Relaxed structures: amorphous SiO2/HfO2 with an oxide layer of 75% Ti and 25% Ra

Each slab has the added oxide between SiO2 below and HfO2 above. Learned potentials melted, quenched and relaxed it. DFT then relaxed only its middle, for up to 12 steps.

A slab (Hf24O110Ra2Si24Ti6), relaxed in r2SCAN:
166
Lattice="10.5 0 0 0 10.5 0 0 0 29" pbc="T T F"
O 9.98 6.447 5.06
O 8.835 9.25 5.08
O 1.002 4.284 5.406
O 8.344 1.584 5.487
Si 9.176 7.733 5.698
O 3.7 4.014 5.823
O 8.813 4.104 5.801
O 4.013 0.08 5.861
O 2.123 1.965 5.926
Si 10.143 5.045 5.9
O 7.734 7.048 5.89
O 5.351 8.254 5.854
Si 8.335 0.041 6.009
O 6.27 3.27 6.072
Si 2.203 3.553 6.231
Si 7.845 2.907 6.322
O 1.362 9.98 6.285
O 6.756 10.362 6.348
O 5.545 5.747 6.441
Si 2.582 0.539 6.514
Si 5.262 9.753 6.477
Si 5.084 4.227 6.64
Si 6.294 7.138 6.571
O 10.095 8.07 6.995
O 9.394 0.018 7.264
Si 0.196 9.522 7.35
O 10.331 5.324 7.502
O 1.98 3.914 7.82
O 7.871 2.614 7.937
O 2.798 0.661 8.113
O 6.611 7.559 8.118
O 4.989 9.603 8.064
O 4.756 4.007 8.209
Si 0.583 4.335 8.549
O 10.26 2.956 8.722
O 0.914 9.46 8.799
Si 6.175 8.885 8.872
O 7.481 9.791 8.911
Si 8.841 2.521 9.271
Si 2.064 10.436 9.385
Si 4.612 4.549 9.765
O 9.014 1.045 9.88
O 0.628 5.08 9.965
O 5.446 5.933 10.004
O 3.11 4.91 10.222
O 1.288 1.023 10.286
O 5.713 8.511 10.335
Si 7.939 10.447 10.289
O 3.007 9.57 10.399
O 1.884 7.252 10.562
O 8.631 3.393 10.661
O 6.607 0.671 10.898
O 5.171 3.575 10.943
Si 1.824 5.66 10.886
Si 5.474 7.117 11.079
O 8.518 9.291 11.255
Si 2.722 8.326 11.412
O 3.213 2.101 11.529
Si 1.652 1.754 11.66
O 0.651 3.051 11.832
O 4.073 7.476 11.905
Si 9.508 3.357 12.045
Si 4.4 2.948 12.243
Si 6.158 0.539 12.443
O 6.438 7.071 12.357
O 1.65 5.504 12.469
O 9.238 4.747 12.807
O 2.075 8.773 12.815
O 5.095 9.857 12.778
O 5.484 1.938 12.948
O 1.52 0.854 13.001
Ti 8.501 9.045 13.045
O 9.17 2.156 13.092
O 9.673 7.318 13.241
O 7.501 0.196 13.275
O 3.694 3.837 13.38
Ti 5.43 8.13 13.616
O 10.015 9.744 13.611
Si 9.349 5.861 13.989
Hf 1.866 4.324 14.139
Ti 10.311 1.202 14.168
Ti 0.798 8.1 14.192
O 7.041 8.556 14.319
Ti 2.802 10.361 14.266
O 0.965 2.618 14.808
O 0.207 5.458 14.844
O 4.106 9.077 14.884
O 8.108 6.026 14.971
O 5.286 6.802 15.049
O 2.281 7.185 15.095
O 1.373 9.744 15.17
O 3.212 1.208 15.287
O 9.511 0.781 15.658
O 10.315 7.779 15.711
Ra 6.512 0.873 15.853
O 2.235 4.454 16.119
Hf 7.25 7.435 16.176
Ti 4.136 7.664 16.152
Hf 2.089 2.382 16.737
Hf 1.23 6.373 16.69
O 8.239 9.078 16.713
Hf 10.246 9.611 16.808
O 5.521 8.339 17.104
O 1.105 0.68 17.392
O 3.335 6.633 17.548
O 1.123 8.196 17.666
O 3.777 2.342 17.756
O 7.63 6.504 17.848
O 7.515 1.573 18.042
O 0.857 2.955 18.364
O 0.645 5.771 18.536
O 9.856 9.736 18.825
Hf 0.68 0.853 19.389
O 6.292 4.253 19.352
Ra 7.186 9.54 19.375
Hf 3.914 6.296 19.462
Hf 7.602 2.671 19.578
Hf 4.1 2.772 19.648
O 3.115 4.536 19.62
Hf 7.606 5.839 19.641
Hf 0.61 8.16 19.625
Hf 0.522 4.247 19.735
O 9.019 4.313 19.658
O 1.676 9.778 19.904
O 5.808 6.863 20.124
O 5.812 1.734 20.207
O 9.411 1.685 20.207
O 2.38 1.879 20.209
O 2.33 7.101 20.22
O 9.255 7.115 20.206
O 0.575 3.145 21.834
O 4.073 3.143 21.837
O 7.578 3.148 21.839
O 0.579 8.394 21.846
O 4.088 8.397 21.844
O 7.584 8.399 21.849
O 0.579 0.62 22.028
O 4.079 0.621 22.034
O 7.58 0.625 22.041
O 0.579 5.873 22.032
O 4.079 5.874 22.032
O 7.579 5.875 22.039
Hf 2.328 1.739 22.318
Hf 5.828 1.739 22.325
Hf 9.331 1.74 22.322
Hf 2.33 6.99 22.327
Hf 5.831 6.991 22.331
Hf 9.331 6.993 22.332
Hf 0.577 4.403 23.416
Hf 4.076 4.404 23.418
Hf 7.578 4.404 23.423
Hf 0.581 9.658 23.424
Hf 4.081 9.655 23.426
Hf 7.581 9.657 23.43
O 2.328 0.307 23.849
O 2.326 3.114 23.787
O 5.827 3.114 23.792
O 9.328 3.115 23.791
O 2.328 5.553 23.848
O 2.333 8.365 23.796
O 5.831 8.367 23.8
O 9.331 8.366 23.804
O 5.827 0.307 23.854
O 9.334 0.308 23.851
O 5.825 5.553 23.854
O 9.33 5.554 23.852

A slab (Hf24O110Ra2Si24Ti6), relaxed in r2SCAN:
166
Lattice="10.5 0 0 0 10.5 0 0 0 29" pbc="T T F"
O 6.786 10.088 5.088
O 1.712 0.873 5.217
O 9.535 0.22 5.293
O 4.285 0.281 5.281
O 4.627 8.132 5.348
O 7.779 2.079 5.647
O 3.583 2.873 5.64
O 4.343 5.45 5.595
O 2.183 6.984 5.663
Si 5.308 9.598 5.699
Si 8.001 0.454 5.826
Si 3.167 1.306 5.849
Si 0.483 0.132 6.028
O 9.868 6.897 5.972
Si 3.774 6.914 6.059
O 8.024 4.979 6.239
O 0.832 9.074 6.301
Si 4.42 4.039 6.423
Si 0.841 7.464 6.451
Si 7.532 3.424 6.571
O 5.934 3.531 6.63
Si 8.569 6.41 6.862
O 7.524 7.674 7.104
O 5.565 9.463 7.296
O 7.997 10.326 7.355
O 0.487 0.898 7.475
O 3.092 1.121 7.454
O 3.866 6.94 7.704
O 8.294 2.97 7.923
O 3.903 4.361 7.937
Si 7.041 9.083 7.857
O 1.005 6.893 7.975
Si 1.804 0.98 8.42
O 9.058 6.115 8.372
Si 3.947 5.738 8.81
O 2.281 9.96 9.085
Si 10.387 6.517 9.168
O 6.796 8.762 9.379
Si 8.279 2.956 9.549
O 5.409 6.196 9.482
O 1.404 1.739 9.748
O 7.204 1.763 9.691
O 4.488 0.488 9.996
O 0.495 5.263 9.996
O 2.936 5.823 10.058
Si 5.825 7.646 10.129
O 9.7 2.611 10.199
O 9.718 7.582 10.244
Si 3.442 9.771 10.226
O 4.396 8.42 10.37
O 7.921 4.277 10.462
O 9.589 0.168 10.84
Ti 5.986 1.098 10.785
Si 0.128 1.432 10.758
Si 1.779 5.178 11.005
O 6.971 7.307 11.245
O 2.415 3.724 11.421
Si 8.597 7.504 11.46
O 5.577 2.639 11.619
O 2.706 9.929 11.67
O 6.983 10.418 11.704
Si 8.29 4.652 12.018
Si 8.57 10.35 12.106
O 0.876 1.353 12.19
O 8.918 6.138 12.277
O 1.272 5.764 12.436
O 8.858 8.768 12.443
O 9.475 3.772 12.708
Si 2.136 0.477 12.762
O 6.889 4.606 12.836
Si 2.923 3.246 12.887
O 3.264 1.66 12.999
Si 5.807 3.425 12.992
O 8.767 0.916 13.285
O 4.311 3.991 13.39
Ti 0.325 4.615 13.646
O 1.803 3.579 14.02
O 1.802 10.216 14.122
O 6.301 2.43 14.156
Ti 7.707 1.351 14.796
O 7.225 10.101 14.861
O 10.186 5.035 15.248
O 9.007 2.33 15.685
O 4.254 10.174 15.697
Ti 2.4 10.095 15.885
Ra 9.183 7.583 15.967
Ra 4.205 2.737 16.06
Ti 5.995 9.979 16.269
O 1.959 1.237 16.55
O 6.624 1.292 16.568
O 1.573 8.649 16.552
Ti 9.201 3.819 16.655
O 7.787 4.916 16.702
O 6.723 8.401 16.727
O 0.119 3.736 17.959
O 8.225 3.056 18.336
O 5.635 3.272 18.312
O 0.355 6.692 18.308
O 5.616 10.172 18.291
O 2.764 3.254 18.433
O 5.67 6.638 18.447
O 2.939 10.146 18.385
O 0.408 10.184 18.428
O 2.866 6.627 18.455
O 8.19 6.828 18.474
O 8.122 10.194 18.491
Hf 1.684 1.304 18.594
Hf 6.855 5.01 18.642
Hf 1.589 8.414 18.647
Hf 6.867 1.44 18.672
Hf 1.567 5.034 18.805
Hf 6.827 8.405 18.784
O 0.155 1.635 19.924
Hf 4.251 3.224 19.929
Hf 9.487 3.257 19.932
Hf 4.256 6.672 19.942
Hf 4.247 10.178 19.937
Hf 9.514 10.238 19.92
Hf 9.528 6.757 19.959
O 5.38 1.454 20.083
O 0.144 8.449 20.147
O 5.371 4.912 20.198
O 5.364 8.455 20.201
O 2.863 1.402 20.333
O 8.095 4.932 20.297
O 0.174 4.96 20.253
O 8.131 1.502 20.383
O 2.853 4.94 20.412
O 2.852 8.459 20.357
O 8.139 8.47 20.428
O 4.009 3.211 22.057
O 9.26 3.207 22.054
O 4.009 6.709 22.056
O 9.258 6.705 22.054
O 4.009 10.208 22.056
O 9.258 10.205 22.055
O 6.73 6.706 22.25
O 6.73 10.206 22.25
O 1.48 3.207 22.253
O 6.731 3.206 22.251
O 1.481 6.708 22.251
O 1.481 10.208 22.252
Hf 2.593 1.458 22.54
Hf 7.843 1.456 22.536
Hf 2.594 4.959 22.54
Hf 7.844 4.956 22.537
Hf 2.595 8.458 22.539
Hf 7.843 8.457 22.537
Hf 0.006 3.206 23.64
Hf 5.258 3.206 23.642
Hf 0.006 6.705 23.64
Hf 5.257 6.706 23.64
Hf 0.007 10.205 23.641
Hf 5.257 10.206 23.641
O 3.96 1.459 24.015
O 9.209 1.459 24.012
O 3.96 4.963 24.016
O 9.21 4.958 24.013
O 3.96 8.459 24.015
O 9.209 8.457 24.012
O 1.151 1.456 24.064
O 6.402 1.456 24.063
O 1.15 4.957 24.062
O 6.402 4.955 24.062
O 1.151 8.457 24.064
O 6.403 8.456 24.06

A slab (Hf24O110Ra2Si24Ti6), relaxed in r2SCAN:
166
Lattice="10.5 0 0 0 10.5 0 0 0 29" pbc="T T F"
O 7.659 10.104 5.242
O 9.969 1.146 5.339
O 10.209 9.089 5.252
O 5.078 9.391 5.317
O 5.818 1.536 5.357
O 4.571 6.675 5.433
O 2.568 8.235 5.452
O 1.618 2.688 5.602
Si 6.171 0 5.818
O 4.926 4.071 5.803
O 2.42 5.132 5.843
Si 9.177 10.267 5.772
Si 4.148 8.184 5.906
O 7.561 3.459 5.991
Si 1.2 8.951 5.966
O 1.77 10.483 5.978
Si 0.911 1.338 6.108
Si 6.017 2.934 6.196
Si 4.015 5.354 6.221
Si 1.333 4.062 6.437
O 10.188 4.301 6.444
Si 8.727 3.839 7.081
O 0.701 8.116 7.27
O 6.209 0.022 7.448
O 9.097 10.41 7.412
O 4.386 8.223 7.529
O 0.667 1.459 7.708
O 5.759 2.565 7.767
O 4.184 5.686 7.83
O 8.077 5.046 7.942
O 1.819 3.884 7.958
O 8.884 2.545 8.054
Si 9.695 1.157 8.298
Si 5.887 1.155 8.558
Si 4.749 7.035 8.589
O 6.361 6.863 8.799
Si 0.97 7.788 8.805
O 1.601 6.279 8.971
O 4.395 0.761 9.169
Si 7.167 5.512 9.219
Si 2.157 4.765 9.289
O 2.06 8.882 9.267
O 9.782 0.653 9.816
O 6.05 4.522 9.768
O 3.654 4.628 9.875
O 10.246 7.872 9.851
O 6.749 1.418 9.962
O 4.106 7.439 10.012
O 8.236 5.863 10.415
O 1.338 4.089 10.535
Si 2.931 8.392 10.543
Si 3.708 0.723 10.642
O 2.431 1.699 10.803
Si 4.872 4.419 11.034
O 3.426 9.737 11.214
Si 9.564 0.14 11.324
Si 0.276 7.954 11.394
Si 6.244 1.845 11.494
O 1.874 7.621 11.537
O 8.147 9.834 11.466
Si 2.226 3.152 11.552
O 4.81 1.161 11.717
O 6.056 3.4 11.83
Si 8.854 5.617 11.856
O 5.152 5.84 11.868
O 0.12 9.502 11.852
O 3.64 3.726 12.073
O 9.463 4.142 12.071
O 9.993 6.782 12.214
O 9.685 1.454 12.258
O 7.006 1.245 12.814
O 1.237 2.978 12.839
Si 10.123 2.88 12.876
Ti 7.217 9.879 13.019
O 7.808 5.884 13.083
O 6.136 8.378 13.054
Ti 6.094 6.574 13.155
O 8.54 9.723 14.166
O 9.643 3.073 14.407
O 5.525 5.858 14.751
Ra 6.257 2.763 15.023
Ra 10.021 6.033 15.112
O 5.433 10.478 15.289
O 0.346 0.864 15.902
Hf 9.338 10.13 15.927
Hf 10.124 2.678 16.333
O 8.213 1.21 16.357
Ti 5.083 6.418 16.418
O 9.219 8.136 16.37
O 0.938 4.239 16.495
O 8.319 4.221 16.47
O 6.443 7.963 16.485
O 3.856 7.817 16.597
Ti 5.206 9.372 16.554
O 3.899 5.144 16.88
Hf 2.408 4.306 17.941
O 6.394 5.927 17.916
O 3.668 2.621 18.018
Hf 8.021 7.905 17.951
O 3.9 9.901 17.98
O 6.438 9.989 17.998
O 1.143 2.366 18.067
O 6.543 2.774 18.139
O 9.026 6.136 18.056
O 1.624 6.451 18.108
O 1.407 9.607 18.142
O 9.002 9.874 18.068
O 9.101 2.737 18.188
Ti 8.001 4.454 18.219
Ti 2.542 8.064 18.394
Hf 2.625 0.935 18.522
Hf 7.835 1.087 18.462
O 4.072 7.811 19.444
O 4.073 4.637 19.541
Hf 5.14 2.852 19.562
Hf 0.026 6.219 19.553
Hf 10.454 9.71 19.629
Hf 5.266 9.753 19.639
Hf 10.472 2.734 19.702
Hf 5.386 6.141 19.679
O 9.415 7.964 19.669
O 9.354 4.504 19.784
O 4.091 1 19.925
O 9.348 0.974 19.921
O 1.385 4.418 19.879
O 6.607 7.997 19.943
O 1.4 0.913 20.126
O 6.602 0.92 20.1
O 6.633 4.489 20.088
O 1.451 8.009 20.077
O 0.253 2.715 21.726
O 5.504 2.718 21.73
O 0.258 6.218 21.729
O 5.507 6.216 21.729
O 0.256 9.72 21.729
O 5.507 9.719 21.731
O 2.782 2.718 21.928
O 8.032 2.716 21.926
O 2.785 6.216 21.927
O 8.035 6.217 21.924
O 2.785 9.718 21.927
O 8.033 9.717 21.933
Hf 1.671 0.966 22.212
Hf 6.921 0.967 22.216
Hf 1.671 4.467 22.213
Hf 6.92 4.467 22.213
Hf 1.673 7.967 22.213
Hf 6.922 7.966 22.215
Hf 4.256 2.716 23.317
Hf 9.508 2.715 23.314
Hf 4.259 6.215 23.316
Hf 9.507 6.215 23.314
Hf 4.258 9.717 23.316
Hf 9.511 9.716 23.317
O 0.306 0.968 23.686
O 3.113 0.967 23.739
O 5.555 0.968 23.688
O 8.365 0.969 23.741
O 0.303 4.466 23.684
O 3.112 4.467 23.742
O 5.554 4.466 23.686
O 8.363 4.467 23.737
O 0.305 7.968 23.685
O 3.115 7.968 23.738
O 5.555 7.965 23.687
O 8.364 7.964 23.741

A slab (Hf24O110Ra2Si24Ti6), relaxed in r2SCAN:
166
Lattice="10.5 0 0 0 10.5 0 0 0 30" pbc="T T F"
O 7.376 3.233 5.311
O 6.539 0.26 5.719
Si 7.037 1.801 6.096
O 9.09 5.178 6.211
O 6.461 5.6 6.265
Si 7.638 4.477 6.352
O 8.537 1.467 6.624
O 4.227 7.091 6.725
O 10.352 9.984 6.681
O 5.668 2.308 6.836
O 6.605 8.215 6.784
O 0.634 2.072 6.904
O 10.481 7.232 6.939
Si 6.073 9.755 6.936
Si 5.798 6.813 7.094
O 4.453 9.65 7.073
Si 9.944 0.983 7.21
O 2.06 8.692 7.206
O 3.15 3.108 7.301
O 0.946 4.693 7.313
Si 10.15 5.696 7.337
Si 3.575 8.362 7.543
Si 0.469 8.68 7.456
Si 1.544 3.213 7.642
O 7.687 3.846 7.85
Si 4.573 2.698 7.962
O 6.627 10.364 8.351
O 5.784 6.479 8.701
O 9.738 0.863 8.811
O 9.519 5.755 8.83
O 4.537 1.378 8.918
O 5.279 3.87 8.877
O 0.088 8.867 9.038
O 3.736 7.984 9.132
O 1.504 2.949 9.23
Si 6.876 3.673 9.234
Si 5.978 0.838 9.483
O 6.955 2.124 9.769
Si 4.712 6.893 9.836
Si 10.426 10.299 9.805
O 1.407 0.406 10.121
O 7.505 4.737 10.269
Si 8.921 5.554 10.309
O 3.801 5.683 10.415
Si 1.727 1.957 10.56
O 5.731 10.42 10.746
O 9.4 10.181 11.033
O 9.998 4.646 11.082
O 5.499 7.47 11.149
O 3.211 2.151 11.173
O 8.751 6.938 11.168
O 0.763 2.109 11.866
Si 3.427 5.284 11.94
O 1.922 4.775 12.065
Si 5.745 0.054 12.343
Si 0.358 4.891 12.424
O 4.364 4.082 12.498
Si 3.915 2.488 12.622
Si 4.915 7.739 12.63
Si 8.88 10.219 12.553
Si 9.216 7.177 12.728
O 5.232 1.52 12.764
O 3.573 6.73 12.78
O 7.28 10.278 12.781
O 0.145 6.424 12.925
O 4.768 9.338 12.851
O 9.381 8.762 13.142
O 9.503 0.987 13.333
Si 0.166 2.168 13.393
O 10.373 3.774 13.476
O 8.211 6.449 13.731
O 2.941 2.24 13.846
O 5.59 7.172 13.973
O 0.719 1.868 14.904
Ti 7.087 6.829 15.127
Ti 3.75 6.921 15.095
O 2.336 7.922 15.215
Ti 2.688 1.852 15.739
O 9.045 3.814 15.829
O 3.773 5.319 15.876
O 7.641 8.235 15.872
O 4.34 2.483 16.141
Ra 10.266 9.091 16.095
O 2.715 0.104 16.219
O 4.617 7.986 16.303
O 6.675 5.498 16.404
Ti 10.318 2.686 16.587
Hf 4.954 4.095 17.035
Ti 3.157 8.967 16.98
O 9.688 1.162 17.234
O 1.739 2.601 17.205
Ti 8.376 4.707 17.286
O 9.324 6.34 17.323
O 1.754 8.084 17.69
O 6.706 3.333 17.849
O 9.665 3.53 18.152
Ra 6.253 7.658 18.405
O 4.059 3.658 18.729
O 3.862 9.065 18.713
O 7.693 0.608 19.146
O 7.926 5.538 19.149
O 1.031 0.615 19.162
O 1.009 5.833 19.246
O 4.094 6.269 19.161
O 4.396 1.142 19.31
Hf 9.598 1.719 19.284
Hf 9.651 6.802 19.32
Hf 2.539 2.184 19.444
Hf 6.259 2.103 19.462
Hf 2.464 7.435 19.527
O 8.475 8.386 19.755
O 0.505 8.241 20.035
O 0.595 2.894 20.121
O 8.195 2.849 20.269
Hf 4.334 4.955 20.65
O 5.853 3.584 20.728
O 5.949 8.927 20.679
Hf 4.356 10.086 20.686
Hf 7.686 9.909 20.79
Hf 1.006 9.998 20.817
O 2.795 3.598 20.882
Hf 1.029 4.683 20.866
Hf 7.611 4.667 20.888
O 2.756 8.845 20.991
O 9.619 0.475 21.122
O 2.602 0.898 21.217
O 9.601 5.716 21.166
O 6.127 0.881 21.273
O 6.077 6.008 21.289
O 2.579 6.105 21.294
O 0.856 4.88 22.925
O 4.349 4.881 22.923
O 7.852 4.885 22.919
O 0.85 10.131 22.921
O 4.358 10.132 22.919
O 7.849 10.133 22.922
O 0.851 2.156 23.121
O 4.355 2.156 23.115
O 7.853 2.161 23.106
O 0.855 7.406 23.117
O 4.353 7.408 23.113
O 7.852 7.409 23.114
Hf 2.602 1.044 23.404
Hf 6.105 1.041 23.404
Hf 9.6 1.043 23.405
Hf 2.603 6.291 23.409
Hf 6.101 6.293 23.404
Hf 9.602 6.294 23.404
Hf 0.852 3.629 24.509
Hf 4.354 3.626 24.506
Hf 7.852 3.627 24.501
Hf 0.853 8.877 24.505
Hf 4.354 8.877 24.504
Hf 7.851 8.878 24.506
O 2.604 2.478 24.932
O 6.107 2.476 24.929
O 9.598 2.479 24.932
O 2.602 4.919 24.883
O 6.101 4.918 24.875
O 9.601 4.921 24.876
O 2.604 7.729 24.932
O 6.101 7.727 24.931
O 9.602 7.729 24.93
O 2.603 10.17 24.873
O 6.102 10.169 24.88
O 9.597 10.171 24.877

A slab (Hf24O110Ra2Si24Ti6), relaxed in r2SCAN:
166
Lattice="10.5 0 0 0 10.5 0 0 0 29" pbc="T T F"
O 6.931 1.698 5.079
O 6.355 4.455 5.309
O 7.755 9.486 5.303
O 8.863 3.273 5.428
O 6.727 7.056 5.579
Si 7.271 3.165 5.723
O 9.401 7.14 5.666
Si 6.895 0.259 5.881
O 0.881 2.665 5.916
O 5.298 10.439 5.883
O 4.234 6.1 5.994
Si 8.002 7.991 5.965
Si 5.842 5.8 6.124
O 1.516 6.285 6.132
O 3.029 1.208 6.501
O 3.01 3.944 6.524
Si 10.006 3.238 6.566
Si 2.876 5.554 6.717
Si 10.464 6.344 6.673
Si 2.219 2.569 6.835
O 10.113 4.796 7.011
Si 4.367 0.51 7.087
O 7.133 3.147 7.336
O 7.339 0.576 7.44
O 8.03 8.326 7.55
O 6.109 5.636 7.711
O 9.803 2.257 7.884
O 5.075 1.674 7.989
O 4.183 9.731 8.049
O 10.271 7.116 8.096
Si 6.678 1.872 8.207
O 2.779 5.827 8.317
O 1.797 2.549 8.415
Si 8.895 7.682 8.755
Si 6.288 6.501 9.058
O 5.866 8.093 9.112
Si 0.347 2.557 9.165
O 7.893 6.484 9.344
Si 4.499 8.92 9.357
Si 3.488 6.209 9.717
O 3.33 7.844 9.687
O 7.017 1.953 9.81
O 10.388 3.94 9.875
O 5.073 5.814 9.924
O 9.014 8.8 9.879
O 0.539 1.507 10.402
O 4.3 9.857 10.669
O 2.669 5.686 10.949
O 7.199 10.269 11.201
Si 6.805 1.347 11.346
O 10.462 6.249 11.318
Si 8.198 9.02 11.259
Si 10.238 4.627 11.35
O 7.3 7.731 11.696
O 1.583 7.939 11.742
O 5.254 1.558 11.771
Si 1.14 1.361 11.918
Ti 3.364 8.847 11.866
Si 1.519 6.055 12.041
O 4.605 7.537 12.006
O 8.922 4.1 12.112
O 1.365 10.254 12.143
O 2.65 1.864 12.153
O 1.036 4.431 12.321
O 9.428 9.214 12.276
Si 0.494 8.93 12.515
O 7.656 1.872 12.627
Si 6.069 7.232 12.603
O 4.246 3.785 12.718
Si 4.115 2.156 12.755
O 6.166 5.649 12.932
O 0.05 1.884 12.986
Ti 9.069 2.86 13.431
O 2.201 6.412 13.506
O 3.787 9.522 13.497
Si 5.199 4.582 13.717
O 6.161 8.006 14.031
O 0.546 8.459 14.024
O 4.387 1.703 14.316
O 6.283 3.613 14.476
Ti 5.01 9.189 14.795
O 4.406 5.364 14.907
O 9.443 3.781 14.953
O 9.445 6.442 15.117
Ti 6.112 1.874 15.303
Hf 2.696 6.438 15.331
O 9.611 10.116 15.293
O 6.271 10.439 15.303
Ti 9.937 8.146 15.444
O 1.739 4.764 15.727
O 7.915 1.799 15.761
Ra 7.003 5.898 15.865
O 4.149 8.059 15.95
Hf 10.341 5.003 16.305
O 0.986 7.479 16.26
O 8.031 8.427 16.291
Ti 8.227 10.353 16.255
O 5.778 2.209 17.036
Ra 3.062 2.622 17.087
O 8.916 0.763 17.833
O 9.491 3.7 17.801
O 3.203 10.132 17.759
Hf 7.788 2.552 17.883
O 9.344 6.436 17.951
O 6.201 9.521 17.996
O 1.008 5.37 18.053
O 5.955 6.954 18.072
O 2.749 7.115 18.126
Hf 4.335 8.363 18.145
O 9.68 8.916 18.056
Hf 0.718 7.582 18.309
O 7.022 4.288 18.478
Hf 7.798 8.035 18.497
O 4.125 4.419 18.831
Hf 10 4.944 19.503
Hf 2.571 5.412 19.547
Hf 5.861 5.501 19.526
Hf 9.804 10.396 19.507
Hf 2.635 0.057 19.624
Hf 5.992 0.18 19.64
O 1.08 9.214 19.555
O 7.461 1.697 19.753
O 0.85 1.214 19.891
O 4.298 1.393 19.942
O 4.351 9.32 19.913
O 7.904 9.493 19.885
O 1.077 4.017 20.041
O 7.654 6.644 20.018
O 0.683 6.643 20.095
O 4.244 6.664 20.099
O 9.543 0.247 21.673
O 2.545 0.253 21.676
O 6.047 0.254 21.675
O 2.539 5.502 21.674
O 6.045 5.504 21.671
O 9.548 5.497 21.671
O 2.545 2.778 21.864
O 6.044 2.78 21.862
O 9.544 2.773 21.867
O 2.545 8.028 21.865
O 6.044 8.03 21.863
O 9.546 8.025 21.864
Hf 0.795 1.66 22.156
Hf 4.294 1.663 22.157
Hf 7.793 1.66 22.158
Hf 0.794 6.908 22.157
Hf 4.293 6.914 22.154
Hf 7.794 6.912 22.152
Hf 2.544 4.246 23.255
Hf 6.045 4.247 23.253
Hf 9.545 4.245 23.256
Hf 2.545 9.495 23.257
Hf 6.045 9.496 23.256
Hf 9.545 9.494 23.256
O 0.792 0.285 23.628
O 4.295 0.288 23.627
O 7.795 0.287 23.632
O 0.792 5.536 23.632
O 4.293 5.538 23.623
O 7.794 5.539 23.624
O 0.796 3.095 23.682
O 4.295 3.097 23.682
O 7.792 3.097 23.682
O 0.795 8.344 23.684
O 4.296 8.346 23.683
O 7.793 8.346 23.679
